Relaxed structures from a DFT study of an adlayer of CH3C on Ru/Si-terminated CsCl-type RuSi(110)

They can include metastable forms and reference structures, such as a clean host or a free molecule. Learned potentials proposed many of the starting structures, and made any amorphous part.

A slab (C16H24Ru32Si32), relaxed in rev-vdW-DF2 with the first 32 atoms held:
104
Lattice="10.1525 0 0 -3.3842 9.5719 0 0 0 25" pbc="T T F"
Ru 0.846 1.196 6
Si 3.384 1.196 6
Ru 5.922 1.196 6
Si 8.46 1.196 6
Si 0 3.59 6
Ru 2.538 3.59 6
Si 5.076 3.59 6
Ru 7.614 3.59 6
Ru -0.846 5.982 6
Si 1.692 5.982 6
Ru 4.23 5.982 6
Si 6.768 5.982 6
Si -1.692 8.375 6
Ru 0.846 8.375 6
Si 3.384 8.375 6
Ru 5.922 8.375 6
Si 0 0 8.072
Ru 2.538 0 8.072
Si 5.076 0 8.072
Ru 7.614 0 8.072
Ru -0.846 2.393 8.072
Si 1.692 2.393 8.072
Ru 4.23 2.393 8.072
Si 6.768 2.393 8.072
Si -1.692 4.786 8.072
Ru 0.846 4.786 8.072
Si 3.384 4.786 8.072
Ru 5.922 4.786 8.072
Ru -2.538 7.179 8.072
Si 0 7.179 8.072
Ru 2.538 7.179 8.072
Si 5.076 7.179 8.072
Ru 4.245 5.974 10.028
Ru 5.901 8.379 10.027
Ru 0.81 1.212 10.063
Si 3.402 1.205 10.134
Si 8.494 1.18 10.138
Si 0.004 3.626 10.146
Ru 2.526 3.554 10.135
Si 6.739 6.014 10.11
Si 3.407 8.334 10.097
Si -1.707 8.407 10.072
Ru 5.939 1.203 10.245
Si 5.029 3.62 10.192
Ru 7.581 3.599 10.215
Ru -0.815 5.971 10.16
Si 1.712 5.958 10.187
Ru 0.885 8.359 10.163
Ru -2.572 7.295 12.013
Ru 2.525 0.093 12.076
Ru 2.678 7.07 12.124
Ru -0.757 2.352 12.205
Si 6.765 2.393 12.248
Ru 0.93 4.712 12.25
Ru 5.776 4.832 12.179
Si 8.213 5.014 12.208
Si -0.172 7.317 12.216
Si 1.98 9.346 12.245
Ru 4.412 9.561 12.154
Si 1.651 2.364 12.338
Ru 4.135 2.441 12.29
Si 0.204 0.198 12.359
Si 5.115 7.208 12.452
Si 3.299 4.687 12.728
C 4.144 0.598 13.32
C -0.775 4.166 13.342
C 1.025 6.554 13.348
C 6.169 8.455 13.389
C 7.944 1.558 13.471
C 5.657 3.228 13.486
C 4.225 6.026 13.577
C 2.364 3.419 13.693
C 3.973 0.416 14.806
C -0.987 4.241 14.828
C 1.097 6.734 14.841
C 7.987 1.338 14.946
C 6.559 8.366 14.864
C 5.56 3.316 14.966
H -0.027 9.104 15.024
H 8.094 4.175 15.06
C 4.249 6.224 15.085
H 6.998 7.377 15.08
H 1.765 7.568 15.098
H -2.822 9.114 15.12
H 7.336 0.499 15.249
C 2.086 3.195 15.16
H -0.649 5.199 15.24
H 4.942 0.267 15.319
H 9.013 1.103 15.263
H 3.474 1.268 15.278
H 1.467 2.296 15.329
H 4.613 3.786 15.25
H 0.113 6.972 15.281
H 3.96 7.255 15.344
H 5.584 2.329 15.447
H -0.481 3.441 15.384
H 6.352 3.939 15.411
H 1.487 5.851 15.363
H 7.682 2.219 15.523
H 5.255 6.056 15.495
H 5.71 8.503 15.547
H 1.542 4.044 15.594
H 3.559 5.555 15.619
H 2.997 3.081 15.764

A slab (C18H27Ru32Si32), relaxed in rev-vdW-DF2 with the first 32 atoms held:
109
Lattice="10.1525 0 0 -3.3842 9.5719 0 0 0 25" pbc="T T F"
Ru 0.846 1.196 6
Si 3.384 1.196 6
Ru 5.922 1.196 6
Si 8.46 1.196 6
Si 0 3.59 6
Ru 2.538 3.59 6
Si 5.076 3.59 6
Ru 7.614 3.59 6
Ru -0.846 5.982 6
Si 1.692 5.982 6
Ru 4.23 5.982 6
Si 6.768 5.982 6
Si -1.692 8.375 6
Ru 0.846 8.375 6
Si 3.384 8.375 6
Ru 5.922 8.375 6
Si 0 0 8.072
Ru 2.538 0 8.072
Si 5.076 0 8.072
Ru 7.614 0 8.072
Ru -0.846 2.393 8.072
Si 1.692 2.393 8.072
Ru 4.23 2.393 8.072
Si 6.768 2.393 8.072
Si -1.692 4.786 8.072
Ru 0.846 4.786 8.072
Si 3.384 4.786 8.072
Ru 5.922 4.786 8.072
Ru -2.538 7.179 8.072
Si 0 7.179 8.072
Ru 2.538 7.179 8.072
Si 5.076 7.179 8.072
Ru 4.245 5.99 10.044
Ru 5.904 8.37 10.02
Ru 0.795 1.206 10.094
Si 8.501 1.184 10.148
Ru 2.544 3.575 10.121
Ru -0.793 5.939 10.144
Si 6.752 6.001 10.068
Si 3.39 8.342 10.076
Si -1.704 8.421 10.083
Si 3.373 1.224 10.171
Ru 5.924 1.213 10.229
Si 0.021 3.598 10.195
Si 5.024 3.608 10.177
Ru 7.612 3.576 10.218
Si 1.697 5.95 10.166
Ru 0.843 8.399 10.156
Ru 7.584 7.22 11.963
Ru 2.515 0.128 12.124
Ru 5.819 4.828 12.131
Ru 2.602 7.096 12.082
Ru 4.365 9.532 12.107
Si 6.799 2.382 12.198
Si 8.266 4.947 12.19
Si -0.191 7.384 12.165
Si 1.913 9.384 12.229
Ru -0.751 2.316 12.29
Ru 4.158 2.493 12.321
Ru 0.946 4.717 12.269
Si 5.058 7.165 12.288
Si 0.136 0.052 12.404
Si 3.352 4.776 12.634
Si 1.733 2.459 12.667
C 0.938 6.56 13.319
C 6.146 8.239 13.32
C 4.136 0.627 13.365
C -0.757 4.152 13.379
C 7.87 1.501 13.456
C 5.716 3.247 13.45
C 4.145 6.149 13.519
C 0.828 1.216 13.639
C 2.583 3.61 13.802
C 6.646 7.842 14.704
H 6.677 6.743 14.794
C 0.852 6.771 14.808
C 4.087 0.471 14.861
C 7.706 1.132 14.891
C 5.825 3.494 14.913
C -0.901 4.285 14.867
H -2.476 8.205 14.853
C 4.023 6.54 14.974
H 8.147 0.141 15.069
H 6.643 1.046 15.148
C 0.712 1.192 15.143
H -1.455 5.197 15.147
H -0.181 6.997 15.125
H 1.479 7.615 15.117
H 3.981 7.638 15.067
H 6.863 3.673 15.212
H 5.274 4.404 15.172
H -0.083 9.335 15.165
H 5.034 0.078 15.268
H 8.715 3.434 15.3
C 2.64 3.628 15.306
H 3.887 1.416 15.379
H 0.06 4.323 15.393
H 1.181 5.906 15.397
H 3.111 6.145 15.425
H -0.104 0.561 15.495
H 0.534 2.198 15.542
H 5.422 2.68 15.534
H 6.04 8.219 15.546
H 1.627 0.809 15.617
H 8.166 1.826 15.611
H 4.864 6.199 15.597
H 2.648 2.626 15.746
H 1.758 4.126 15.735
H 3.509 4.162 15.699

A slab (C18H27Ru32Si32), relaxed in rev-vdW-DF2 with the first 32 atoms held:
109
Lattice="10.1525 0 0 -3.3842 9.5719 0 0 0 25" pbc="T T F"
Ru 0.846 1.196 6
Si 3.384 1.196 6
Ru 5.922 1.196 6
Si 8.46 1.196 6
Si 0 3.59 6
Ru 2.538 3.59 6
Si 5.076 3.59 6
Ru 7.614 3.59 6
Ru -0.846 5.982 6
Si 1.692 5.982 6
Ru 4.23 5.982 6
Si 6.768 5.982 6
Si -1.692 8.375 6
Ru 0.846 8.375 6
Si 3.384 8.375 6
Ru 5.922 8.375 6
Si 0 0 8.072
Ru 2.538 0 8.072
Si 5.076 0 8.072
Ru 7.614 0 8.072
Ru -0.846 2.393 8.072
Si 1.692 2.393 8.072
Ru 4.23 2.393 8.072
Si 6.768 2.393 8.072
Si -1.692 4.786 8.072
Ru 0.846 4.786 8.072
Si 3.384 4.786 8.072
Ru 5.922 4.786 8.072
Ru -2.538 7.179 8.072
Si 0 7.179 8.072
Ru 2.538 7.179 8.072
Si 5.076 7.179 8.072
Ru 0.869 1.175 10.091
Si 8.482 1.197 10.088
Ru 2.578 3.594 10.096
Si 5.056 3.584 10.149
Si 1.701 5.935 10.112
Ru -0.832 5.96 10.146
Ru 4.218 6.006 10.061
Si 6.741 5.987 10.079
Si -1.693 8.378 10.134
Ru 5.911 8.395 10.062
Si 3.351 1.211 10.178
Ru 5.899 1.185 10.233
Si 0.014 3.562 10.157
Ru 7.588 3.579 10.161
Ru 0.827 8.39 10.207
Si 3.418 8.35 10.152
Ru -0.794 2.331 12.106
Ru 0.853 4.663 12.14
Ru 5.775 4.793 12.1
Ru 2.625 7.189 12.145
Ru 7.56 7.252 12.056
Si 6.964 2.275 12.236
Si 8.202 4.938 12.162
Si 0.188 6.954 12.187
Si 1.656 9.549 12.215
Ru 4.26 9.479 12.156
Ru 2.406 0.051 12.265
Ru 4.078 2.45 12.279
Si 5.109 7.096 12.322
Si 10.077 0.011 12.394
Si 3.229 4.751 12.433
Si 1.622 2.332 12.588
C -0.826 4.099 13.312
C -0.954 7.781 13.33
C 5.796 3.113 13.356
C 4.131 5.986 13.429
C 6.033 8.215 13.437
C 3.917 0.783 13.48
C 2.835 8.802 13.467
C 0.613 1.213 13.609
C 2.437 3.592 13.626
C 5.973 3.285 14.838
C -1.006 4.138 14.808
C -0.737 7.549 14.807
C 3.975 6.087 14.927
C 6.363 7.898 14.874
C 3.045 9.018 14.924
C 3.799 0.8 14.961
H 6.434 6.806 15.014
H 0.331 7.343 15.013
C 0.214 1.196 15.062
C 2.377 3.619 15.133
H 6.488 4.231 15.063
H -1.714 4.93 15.096
H -2.826 8.321 15.143
H 6.178 0.479 15.196
H 9.348 0.792 15.176
H 2.754 0.978 15.243
H 8.721 3.201 15.189
H 2.916 5.999 15.201
H -1.295 6.673 15.155
H 4.102 8.899 15.184
H 6.586 2.479 15.28
H 4.312 7.037 15.321
H 4.396 1.588 15.432
H 5.027 3.31 15.392
H -0.075 4.331 15.357
H 0.702 9.423 15.42
H 0.208 2.193 15.502
H 1.778 4.468 15.489
H 4.537 5.313 15.463
H -1.035 8.385 15.452
H 1.942 2.716 15.562
H 3.362 3.735 15.593
H 2.46 8.337 15.565
H 5.655 8.282 15.625
H 0.879 0.58 15.69

A slab (C18H27Ru32Si32), relaxed in rev-vdW-DF2 with the first 32 atoms held:
109
Lattice="10.1525 0 0 -3.3842 9.5719 0 0 0 25" pbc="T T F"
Ru 0.846 1.196 6
Si 3.384 1.196 6
Ru 5.922 1.196 6
Si 8.46 1.196 6
Si 0 3.59 6
Ru 2.538 3.59 6
Si 5.076 3.59 6
Ru 7.614 3.59 6
Ru -0.846 5.982 6
Si 1.692 5.982 6
Ru 4.23 5.982 6
Si 6.768 5.982 6
Si -1.692 8.375 6
Ru 0.846 8.375 6
Si 3.384 8.375 6
Ru 5.922 8.375 6
Si 0 0 8.072
Ru 2.538 0 8.072
Si 5.076 0 8.072
Ru 7.614 0 8.072
Ru -0.846 2.393 8.072
Si 1.692 2.393 8.072
Ru 4.23 2.393 8.072
Si 6.768 2.393 8.072
Si -1.692 4.786 8.072
Ru 0.846 4.786 8.072
Si 3.384 4.786 8.072
Ru 5.922 4.786 8.072
Ru -2.538 7.179 8.072
Si 0 7.179 8.072
Ru 2.538 7.179 8.072
Si 5.076 7.179 8.072
Ru 0.85 1.198 10.081
Si 3.366 1.194 10.135
Si 8.478 1.196 10.131
Si 0.01 3.591 10.103
Ru 2.591 3.562 10.101
Si 5.055 3.618 10.143
Si 1.715 5.939 10.103
Ru -0.849 5.979 10.148
Ru 4.234 5.983 10.052
Si 6.742 6.02 10.104
Si 3.409 8.348 10.133
Si -1.702 8.367 10.105
Ru 5.877 8.409 10.097
Ru 7.58 3.587 10.197
Ru 0.871 8.376 10.186
Ru 5.923 1.194 10.299
Ru 0.862 4.651 12.076
Ru 5.763 4.785 12.145
Ru 2.689 7.178 12.116
Ru -2.57 7.297 12.077
Ru 2.462 0.048 12.183
Ru -0.775 2.326 12.176
Si 8.206 5.006 12.221
Si 0.249 6.945 12.216
Ru 4.091 2.438 12.287
Si 6.781 2.406 12.277
Si 1.683 9.539 12.266
Ru 4.368 9.509 12.282
Si 0.104 0.134 12.395
Si 1.573 2.224 12.412
Si 3.222 4.742 12.423
Si 5.213 7.188 12.448
C -0.762 4.173 13.326
C -0.938 7.774 13.323
C 4.19 5.974 13.423
C 3.857 0.774 13.498
C 7.998 1.595 13.499
C 5.642 3.225 13.493
C 2.345 3.479 13.52
C 6.105 8.455 13.519
C 2.821 8.726 13.487
C -0.755 4.364 14.82
C -0.934 7.575 14.816
C 4.073 5.976 14.936
C 3.661 0.774 14.974
C 8.238 1.581 14.97
C 5.728 3.263 14.977
C 2.153 3.49 15.022
C 6.312 8.431 15.018
C 2.759 8.679 14.97
H -0.118 5.215 15.089
H -1.579 6.731 15.089
H 2.61 1.004 15.203
H 9.301 1.374 15.164
H 8.39 4.583 15.216
H 3.049 6.22 15.243
H 0.074 7.337 15.2
H 1.418 2.738 15.347
H 6.401 4.063 15.327
H 1.976 7.989 15.322
H -3.091 9.169 15.342
H 5.924 0.093 15.398
H 6.089 2.314 15.388
H 8.029 2.545 15.436
H -0.365 3.504 15.371
H 1.804 4.468 15.376
H 4.291 5.003 15.365
H 4.752 6.682 15.422
H 6.657 7.444 15.355
H 3.696 8.337 15.417
H -1.303 8.438 15.377
H 0.479 9.372 15.42
H 7.655 0.828 15.509
H 4.28 1.504 15.505
H 4.758 3.429 15.454
H 3.075 3.269 15.571
H 5.398 8.661 15.578

A slab (C18H27Ru32Si32), relaxed in rev-vdW-DF2 with the first 32 atoms held:
109
Lattice="10.1525 0 0 -3.3842 9.5719 0 0 0 25" pbc="T T F"
Ru 0.846 1.196 6
Si 3.384 1.196 6
Ru 5.922 1.196 6
Si 8.46 1.196 6
Si 0 3.59 6
Ru 2.538 3.59 6
Si 5.076 3.59 6
Ru 7.614 3.59 6
Ru -0.846 5.982 6
Si 1.692 5.982 6
Ru 4.23 5.982 6
Si 6.768 5.982 6
Si -1.692 8.375 6
Ru 0.846 8.375 6
Si 3.384 8.375 6
Ru 5.922 8.375 6
Si 0 0 8.072
Ru 2.538 0 8.072
Si 5.076 0 8.072
Ru 7.614 0 8.072
Ru -0.846 2.393 8.072
Si 1.692 2.393 8.072
Ru 4.23 2.393 8.072
Si 6.768 2.393 8.072
Si -1.692 4.786 8.072
Ru 0.846 4.786 8.072
Si 3.384 4.786 8.072
Ru 5.922 4.786 8.072
Ru -2.538 7.179 8.072
Si 0 7.179 8.072
Ru 2.538 7.179 8.072
Si 5.076 7.179 8.072
Ru 2.573 3.559 10.047
Si 1.687 5.949 10.049
Ru 4.217 5.97 10.048
Ru 0.862 1.211 10.138
Si 3.356 1.179 10.143
Si -0.014 3.564 10.121
Si 5.064 3.606 10.098
Ru -0.877 6.006 10.149
Si 6.745 6.04 10.094
Si 3.429 8.358 10.14
Ru 5.893 8.399 10.065
Si 8.502 1.183 10.191
Ru 7.616 3.572 10.243
Si -1.716 8.389 10.167
Ru 0.836 8.404 10.215
Ru 5.966 1.172 10.289
Ru 0.861 4.68 12.031
Si 3.222 4.707 12.149
Ru 5.763 4.787 12.1
Ru 2.639 7.121 12.07
Ru 7.526 7.279 12.126
Ru 4.14 2.486 12.204
Si 0.183 7.005 12.204
Si 1.715 9.503 12.248
Ru 2.457 0.103 12.287
Ru -0.719 2.312 12.29
Si 6.818 2.389 12.277
Si 8.213 4.999 12.251
Ru 4.391 9.416 12.312
Si 1.768 2.48 12.431
Si 5.103 7.052 12.572
Si 0.064 0.038 12.682
C -0.732 4.172 13.333
C 3.992 5.811 13.428
C -0.975 7.802 13.355
C 3.982 0.832 13.459
C 7.925 1.553 13.504
C 5.648 3.284 13.464
C 2.826 8.651 13.464
C 6.021 8.252 13.64
C 0.972 1.34 13.668
C -0.495 4.397 14.804
C 3.536 5.441 14.838
C -0.964 7.643 14.849
C 4.087 0.987 14.935
C 5.915 3.68 14.888
C 2.758 8.397 14.926
C 7.964 1.485 14.991
H 3.499 4.347 14.96
H 5.714 4.749 15.021
H 0.139 5.282 14.96
H 2.507 5.797 14.987
H 6.976 3.562 15.123
C 6.11 8.013 15.139
H 5.127 1.171 15.224
C 1.082 1.479 15.169
H -1.584 6.791 15.16
H 0.049 7.455 15.241
H 3.526 7.686 15.232
H 1.793 7.955 15.211
H 8.486 0.583 15.33
H 3.522 1.864 15.275
H 0.03 3.563 15.281
H 6.395 6.966 15.339
H 6.961 1.452 15.436
H 8.475 2.347 15.441
H -1.428 4.575 15.368
H -1.353 8.518 15.382
H 3.739 0.114 15.502
H 1.605 2.402 15.468
H 2.903 9.291 15.541
H 1.645 0.649 15.612
H 5.335 3.136 15.65
H 6.846 8.652 15.64
H 0.106 1.482 15.665
H 4.155 5.847 15.654
H 5.154 8.176 15.652

A slab (C20H30Ru32Si32), relaxed in rev-vdW-DF2 with the first 32 atoms held:
114
Lattice="10.1525 0 0 -3.3842 9.5719 0 0 0 25" pbc="T T F"
Ru 0.846 1.196 6
Si 3.384 1.196 6
Ru 5.922 1.196 6
Si 8.46 1.196 6
Si 0 3.59 6
Ru 2.538 3.59 6
Si 5.076 3.59 6
Ru 7.614 3.59 6
Ru -0.846 5.982 6
Si 1.692 5.982 6
Ru 4.23 5.982 6
Si 6.768 5.982 6
Si -1.692 8.375 6
Ru 0.846 8.375 6
Si 3.384 8.375 6
Ru 5.922 8.375 6
Si 0 0 8.072
Ru 2.538 0 8.072
Si 5.076 0 8.072
Ru 7.614 0 8.072
Ru -0.846 2.393 8.072
Si 1.692 2.393 8.072
Ru 4.23 2.393 8.072
Si 6.768 2.393 8.072
Si -1.692 4.786 8.072
Ru 0.846 4.786 8.072
Si 3.384 4.786 8.072
Ru 5.922 4.786 8.072
Ru -2.538 7.179 8.072
Si 0 7.179 8.072
Ru 2.538 7.179 8.072
Si 5.076 7.179 8.072
Ru 4.234 5.995 10.044
Si -0.009 3.562 10.13
Ru 2.59 3.576 10.098
Si 5.047 3.601 10.113
Si 1.696 5.926 10.087
Ru -0.845 5.966 10.139
Si 6.761 6.02 10.071
Si -1.687 8.382 10.127
Si 3.409 8.367 10.104
Ru 5.884 8.405 10.096
Ru 0.852 1.2 10.154
Si 3.353 1.19 10.162
Si 8.488 1.198 10.162
Ru 7.605 3.557 10.216
Ru 0.829 8.4 10.19
Ru 5.917 1.192 10.297
Ru 0.833 4.635 12.077
Ru 5.776 4.774 12.076
Ru 2.648 7.199 12.054
Ru -2.559 7.266 12.053
Si 8.233 4.975 12.205
Si 0.212 6.935 12.189
Si 1.665 9.513 12.235
Ru 2.459 0.064 12.277
Ru -0.793 2.272 12.283
Si 6.755 2.42 12.261
Ru 4.118 2.484 12.285
Si 3.214 4.768 12.288
Si 5.159 7.119 12.255
Ru 4.315 9.45 12.274
Si 1.625 2.314 12.524
Si 6.773 9.542 12.49
C 4.14 5.983 13.301
C -0.921 7.771 13.332
C -0.784 4.15 13.356
C 3.967 0.802 13.486
C 7.853 1.558 13.491
C 5.647 3.312 13.489
C 2.399 3.645 13.515
C 6.049 8.176 13.479
C 2.796 8.687 13.491
C 0.806 1.128 13.673
C -0.83 4.337 14.846
C 3.88 5.997 14.78
C -0.78 7.631 14.824
C 5.804 3.623 14.939
H 2.808 6.102 14.948
C 6.288 7.743 14.899
C 3.954 0.996 14.953
C 7.894 1.406 14.966
C 2.197 3.741 15.008
H 6.281 6.645 14.97
C 2.748 8.592 14.97
H 6.041 4.687 15.072
H -0.224 5.201 15.143
H 0.269 7.451 15.112
H 8.426 0.489 15.236
C 0.706 1.017 15.174
H 3.205 1.745 15.215
H 8.299 4.516 15.214
H -1.36 6.78 15.199
H 4.901 1.413 15.313
H 1.738 4.694 15.287
H 4.186 5.084 15.273
H 4.36 6.803 15.316
H 2.087 7.787 15.313
H 7.263 8.058 15.254
H 6.896 1.307 15.402
H 1.539 2.968 15.383
H 6.64 3.086 15.39
H -0.421 3.493 15.413
H 3.735 8.427 15.408
H -1.116 8.512 15.386
H 2.382 9.504 15.436
H 3.74 0.09 15.532
H 0.096 0.18 15.499
H 8.394 2.234 15.479
H 0.237 1.894 15.631
H 4.926 3.384 15.555
H 3.124 3.666 15.588
H 5.559 8.131 15.634
H 1.68 0.897 15.66

A slab (C20H30Ru32Si32), relaxed in rev-vdW-DF2 with the first 32 atoms held:
114
Lattice="10.1525 0 0 -3.3842 9.5719 0 0 0 25" pbc="T T F"
Ru 0.846 1.196 6
Si 3.384 1.196 6
Ru 5.922 1.196 6
Si 8.46 1.196 6
Si 0 3.59 6
Ru 2.538 3.59 6
Si 5.076 3.59 6
Ru 7.614 3.59 6
Ru -0.846 5.982 6
Si 1.692 5.982 6
Ru 4.23 5.982 6
Si 6.768 5.982 6
Si -1.692 8.375 6
Ru 0.846 8.375 6
Si 3.384 8.375 6
Ru 5.922 8.375 6
Si 0 0 8.072
Ru 2.538 0 8.072
Si 5.076 0 8.072
Ru 7.614 0 8.072
Ru -0.846 2.393 8.072
Si 1.692 2.393 8.072
Ru 4.23 2.393 8.072
Si 6.768 2.393 8.072
Si -1.692 4.786 8.072
Ru 0.846 4.786 8.072
Si 3.384 4.786 8.072
Ru 5.922 4.786 8.072
Ru -2.538 7.179 8.072
Si 0 7.179 8.072
Ru 2.538 7.179 8.072
Si 5.076 7.179 8.072
Ru 4.247 5.993 10.046
Ru 5.906 8.365 10.046
Si 8.51 1.193 10.127
Si 5.027 3.592 10.126
Si 1.714 5.943 10.128
Si 6.742 5.998 10.069
Si -1.715 8.415 10.128
Si 3.411 8.36 10.069
Ru 0.853 1.198 10.161
Si 3.391 1.187 10.162
Ru 5.903 1.212 10.202
Si -0.007 3.598 10.162
Ru 2.531 3.588 10.161
Ru 7.633 3.573 10.202
Ru -0.843 5.978 10.195
Ru 0.842 8.379 10.195
Ru 7.737 0.025 12.081
Ru 5.799 4.759 12.081
Ru 2.592 7.068 12.075
Si 0 7.178 12.139
Ru 7.559 7.289 12.075
Si 6.768 2.393 12.166
Si 8.211 4.964 12.241
Si 5.076 7.179 12.227
Si 1.942 9.392 12.241
Ru 2.466 0.037 12.275
Ru -0.759 2.356 12.274
Ru 4.143 2.428 12.274
Ru 0.917 4.747 12.275
Si 0.052 0.077 12.441
Si 3.33 4.706 12.438
Si 1.691 2.391 12.514
C 4.17 0.625 13.395
C -0.786 4.16 13.395
C 4.286 5.965 13.364
C 1.152 6.49 13.439
C -1.153 7.867 13.438
C 5.865 8.391 13.367
C 7.851 1.583 13.453
C 5.684 3.202 13.453
C 0.944 1.141 13.643
C 2.439 3.643 13.641
C 4.276 0.591 14.894
C 7.886 1.494 14.927
C 5.65 3.289 14.928
C -0.893 4.193 14.893
C 4.455 5.933 14.862
C 1.384 6.803 14.871
C -1.385 7.553 14.871
C 5.693 8.42 14.865
H -1.319 6.473 15.029
H 1.321 7.883 15.031
C 1.16 1.047 15.13
C 2.221 3.734 15.127
H 5.516 5.833 15.119
H 4.632 8.52 15.12
H 5.295 0.337 15.229
H 8.24 4.447 15.228
H 2.397 6.526 15.156
H -2.399 7.827 15.155
H 7.174 0.754 15.322
H 8.876 1.2 15.268
H 4.659 3.582 15.27
H 6.361 4.029 15.324
H -0.219 4.931 15.339
H 3.944 5.101 15.332
H 6.203 9.251 15.339
H 0.218 9.425 15.34
H 2.119 1.465 15.421
H 4.011 1.544 15.363
H 5.846 2.335 15.414
H 7.69 2.447 15.415
H -0.628 3.239 15.362
H 1.262 3.315 15.416
H 4.089 6.835 15.355
H 6.058 7.517 15.356
H 1.164 0.021 15.492
H 2.213 4.761 15.49
H 0.707 6.321 15.591
H -0.711 8.037 15.592
H 0.403 1.585 15.723
H 2.978 3.198 15.723

A slab (C20H30Ru32Si32), relaxed in rev-vdW-DF2 with the first 32 atoms held:
114
Lattice="10.1525 0 0 -3.3842 9.5719 0 0 0 25" pbc="T T F"
Ru 0.846 1.196 6
Si 3.384 1.196 6
Ru 5.922 1.196 6
Si 8.46 1.196 6
Si 0 3.59 6
Ru 2.538 3.59 6
Si 5.076 3.59 6
Ru 7.614 3.59 6
Ru -0.846 5.982 6
Si 1.692 5.982 6
Ru 4.23 5.982 6
Si 6.768 5.982 6
Si -1.692 8.375 6
Ru 0.846 8.375 6
Si 3.384 8.375 6
Ru 5.922 8.375 6
Si 0 0 8.072
Ru 2.538 0 8.072
Si 5.076 0 8.072
Ru 7.614 0 8.072
Ru -0.846 2.393 8.072
Si 1.692 2.393 8.072
Ru 4.23 2.393 8.072
Si 6.768 2.393 8.072
Si -1.692 4.786 8.072
Ru 0.846 4.786 8.072
Si 3.384 4.786 8.072
Ru 5.922 4.786 8.072
Ru -2.538 7.179 8.072
Si 0 7.179 8.072
Ru 2.538 7.179 8.072
Si 5.076 7.179 8.072
Si 3.404 1.183 10.053
Ru 5.912 1.182 10.098
Si 8.454 1.239 10.11
Si 0.001 3.589 10.146
Si 5.119 3.597 10.11
Ru 7.614 3.588 10.149
Ru -0.845 5.984 10.149
Si 1.649 5.975 10.11
Si 6.767 5.983 10.146
Si -1.685 8.332 10.11
Ru 0.857 8.391 10.098
Si 3.365 8.389 10.053
Ru 0.843 1.179 10.21
Ru 2.553 3.599 10.21
Ru 4.214 5.973 10.21
Ru 5.926 8.393 10.21
Si 1.823 2.3 12.144
Si 4.945 7.271 12.143
Ru 7.526 0.023 12.177
Ru 4.281 2.317 12.177
Ru 9.183 2.422 12.245
Ru 5.991 4.679 12.245
Ru 0.777 4.892 12.246
Ru -2.415 7.149 12.246
Ru 2.486 7.255 12.178
Ru -0.757 9.548 12.178
Si 5.076 0 12.328
Si 6.722 2.328 12.347
Si 3.382 4.787 12.251
Si 0.045 7.242 12.349
Si -3.383 9.571 12.251
Si 8.459 4.784 12.476
C 0.729 3.073 13.351
C 6.039 6.498 13.351
C 8.971 0.741 13.495
C 7.559 3.511 13.539
C 4.476 3.919 13.495
C 2.289 5.656 13.496
C -0.794 6.056 13.539
C -2.2 8.829 13.496
C 3.959 0.791 13.609
C 2.809 8.783 13.609
C 0.991 2.887 14.802
C 5.774 6.682 14.801
C 8.831 0.759 14.973
H 1.007 1.822 15.043
H 1.99 3.249 15.05
C 4.54 3.794 14.973
C 2.218 5.787 14.973
H 4.764 6.343 15.04
H 5.782 7.745 15.05
C -2.053 8.807 14.973
C 3.885 0.847 15.087
C 7.564 3.519 15.05
C -0.806 6.04 15.051
C 2.886 8.732 15.087
H 7.834 1.116 15.234
H 5.207 2.973 15.235
H 1.555 6.616 15.224
H -1.052 8.457 15.226
H 1.232 0.227 15.428
H 3.035 1.451 15.43
H 3.57 3.552 15.422
H -0.385 5.112 15.448
H 3.186 6.023 15.429
H -1.823 6.13 15.447
H 3.736 8.13 15.431
H 5.54 9.336 15.422
H 6.383 0.156 15.533
H 4.787 1.284 15.534
H 9.531 1.412 15.497
H 6.983 2.699 15.493
H 0.282 3.371 15.493
H 8.579 3.427 15.452
H 7.141 4.446 15.452
H 4.924 4.671 15.496
H 1.822 4.916 15.498
H 6.466 6.175 15.494
H -0.228 6.857 15.502
H -2.744 8.144 15.498
H 1.985 8.299 15.538
H 0.39 9.426 15.538
